Relaxed crystal structures

Hf4N (C2/m), relaxed in r2SCAN:
{"group": "C2/m", "cell": {"a": 11.669, "b": 3.217, "c": 5.594, "beta": 118.95}, "sites": [["Hf", "4i", 0.129, 0, 0.4578], ["Hf", "4i", 0.6248, 0, 0.9664], ["N", "2a", 0, 0, 0]]}
